Relaxed structures: Fm-3m NaCl(100) on Fd-3m MgSc2S4(100)

4 cells of NaCl(100) on 1 of MgSc2S4(100), with [01-1] along [011]; the film is strained by −4.2% and −4.2% in the plane and +1.8% along its normal. The learned potential PET-MAD placed the film on the substrate, for up to three pairs of terminations. DFT then relaxed up to 6 Å on each side of the interface, with the rest of the substrate held and the rest of the film rigid, and the same atoms of each slab alone.

The interface (28 Cl, 7 Mg, 28 Na, 28 S and 14 Sc atoms), relaxed in r2SCAN+rVV10:
105
Lattice="7.5195 0 0 0 7.5195 0 0 0 51.84" pbc="T T F"
S 5.631 0.377 6.675
S 1.776 1.713 7.41
Sc 3.732 0.363 7.965
Mg 7.416 0.268 8.187
S 3.67 5.584 9.349
Sc 1.825 3.394 9.444
S 0.039 5.493 9.595
S 3.916 1.965 9.922
S 7.278 2.042 9.917
Sc 5.59 3.922 9.913
Mg 3.811 7.317 11.166
S 1.825 3.767 12.137
Sc 0.116 5.681 12.283
S 1.787 0.047 12.44
Sc 0.025 1.949 12.392
S 5.797 3.899 12.368
S 5.83 7.513 12.455
Mg 3.76 3.76 13.677
S 0 1.769 14.928
S 0 5.751 14.928
Sc 1.88 0 15.007
Sc 5.64 0 15.007
S 3.76 1.769 15.085
S 3.76 5.751 15.085
Mg 0 3.76 16.336
S 1.991 0 17.587
S 5.529 0 17.587
Sc 3.76 1.88 17.665
S 1.991 3.76 17.744
S 5.529 3.76 17.744
Sc 3.76 5.64 17.665
Mg 0 0 18.995
S 3.726 2.011 20.241
Sc 1.766 3.766 20.241
S 3.74 5.489 20.213
Sc 5.614 3.746 20.37
S 7.404 5.529 20.43
S 7.441 1.972 20.503
Mg 3.86 7.483 21.545
S 1.614 7.486 22.555
S 1.901 3.843 22.714
S 5.807 3.766 23.082
Sc 0.095 5.571 23.113
Sc 0.228 1.99 23.154
S 5.014 0.328 23.657
Mg 3.756 2.558 23.79
Sc 2.609 7.257 24.886
S 1.763 1.955 25.257
S 0.793 5.746 25.387
Cl 3.725 7.156 27.235
Na 5.709 5.339 27.878
Na 1.751 5.288 28.02
Na 1.808 1.616 28.068
Cl 3.757 3.484 28.071
Na 5.583 1.561 28.173
Cl 7.428 3.421 28.257
Cl 7.455 7.264 28.363
Na 3.722 3.485 30.905
Cl 1.852 5.356 30.949
Cl 1.871 1.579 30.96
Cl 5.555 1.572 30.999
Na 7.465 3.467 30.967
Cl 5.573 5.367 30.96
Na 7.475 7.229 31.03
Na 3.709 7.21 31.13
Na 1.834 1.589 33.824
Na 5.594 1.589 33.824
Cl 3.714 3.468 33.824
Cl 7.474 3.468 33.824
Na 1.834 5.348 33.824
Na 5.594 5.348 33.824
Cl 3.714 7.228 33.824
Cl 7.474 7.228 33.824
Cl 1.834 1.589 36.649
Cl 5.594 1.589 36.649
Na 3.714 3.468 36.649
Na 7.474 3.468 36.649
Cl 1.834 5.348 36.649
Cl 5.594 5.348 36.649
Na 3.714 7.228 36.649
Na 7.474 7.228 36.649
Na 1.834 1.589 39.475
Na 5.594 1.589 39.475
Cl 3.714 3.468 39.475
Cl 7.474 3.468 39.475
Na 1.834 5.348 39.475
Na 5.594 5.348 39.475
Cl 3.714 7.228 39.475
Cl 7.474 7.228 39.475
Cl 1.84 1.589 42.285
Cl 5.599 1.589 42.285
Na 3.719 3.47 42.323
Na 7.479 3.47 42.323
Cl 1.84 5.349 42.285
Cl 5.599 5.349 42.285
Na 3.719 7.23 42.323
Na 7.479 7.23 42.323
Na 1.838 1.588 45.056
Na 5.598 1.588 45.056
Na 1.838 5.348 45.056
Na 5.598 5.348 45.056
Cl 3.719 3.468 45.183
Cl 7.478 3.468 45.183
Cl 3.719 7.228 45.183
Cl 7.478 7.228 45.183

The strained slab of Fm-3m NaCl(100) alone (28 Cl and 28 Na atoms), relaxed in r2SCAN+rVV10:
56
Lattice="7.5195 0 0 0 7.5195 0 0 0 30.24" pbc="T T F"
Cl 3.723 3.471 6.591
Cl 7.482 3.47 6.591
Cl 3.723 7.231 6.59
Cl 7.482 7.23 6.59
Na 1.843 1.592 6.716
Na 5.602 1.592 6.718
Na 1.843 5.352 6.715
Na 5.603 5.351 6.712
Na 3.719 3.471 9.431
Na 7.482 3.471 9.437
Na 3.721 7.232 9.445
Na 7.481 7.233 9.442
Cl 1.842 1.592 9.48
Cl 5.601 1.59 9.483
Cl 5.6 5.349 9.482
Cl 1.841 5.353 9.484
Na 1.842 1.594 12.292
Na 5.601 1.594 12.292
Cl 3.722 3.474 12.292
Cl 7.481 3.474 12.292
Na 1.842 5.354 12.292
Na 5.601 5.354 12.292
Cl 3.722 7.234 12.292
Cl 7.481 7.234 12.292
Cl 1.842 1.594 15.117
Cl 5.601 1.594 15.117
Na 3.722 3.474 15.117
Na 7.481 3.474 15.117
Cl 1.842 5.354 15.117
Cl 5.601 5.354 15.117
Na 3.722 7.234 15.117
Na 7.481 7.234 15.117
Na 1.842 1.594 17.942
Na 5.601 1.594 17.942
Cl 3.722 3.474 17.942
Cl 7.481 3.474 17.942
Na 1.842 5.354 17.942
Na 5.601 5.354 17.942
Cl 3.722 7.234 17.942
Cl 7.481 7.234 17.942
Cl 1.847 1.595 20.752
Cl 5.607 1.595 20.752
Na 3.727 3.476 20.791
Na 7.487 3.476 20.791
Cl 1.847 5.355 20.752
Cl 5.607 5.355 20.752
Na 3.727 7.235 20.791
Na 7.487 7.235 20.791
Na 1.845 1.594 23.524
Na 5.605 1.594 23.524
Na 1.845 5.354 23.524
Na 5.605 5.354 23.524
Cl 3.726 3.474 23.65
Cl 7.486 3.474 23.65
Cl 3.726 7.233 23.65
Cl 7.486 7.233 23.65
